Relaxed crystal structures

Pr2W2O9 (P21/c), relaxed in HSE06:
{"group": "P2_1/c", "cell": {"a": 7.675, "b": 9.958, "c": 9.309, "beta": 107.3}, "sites": [["Pr", "4e", 0.2164, 0.0468, 0.4272], ["Pr", "4e", 0.2721, 0.0553, 0.8455], ["W", "4e", 0.078, 0.7265, 0.4649], ["W", "4e", 0.4287, 0.7465, 0.2629], ["O", "4e", 0.0034, 0.0995, 0.1744], ["O", "4e", 0.0505, 0.1064, 0.6065], ["O", "4e", 0.0866, 0.2106, 0.93], ["O", "4e", 0.2391, 0.635, 0.1421], ["O", "4e", 0.2428, 0.6898, 0.8617], ["O", "4e", 0.2705, 0.6254, 0.5794], ["O", "4e", 0.4029, 0.2175, 0.3372], ["O", "4e", 0.4533, 0.0944, 0.6587], ["O", "4e", 0.4906, 0.1209, 0.0965]]}
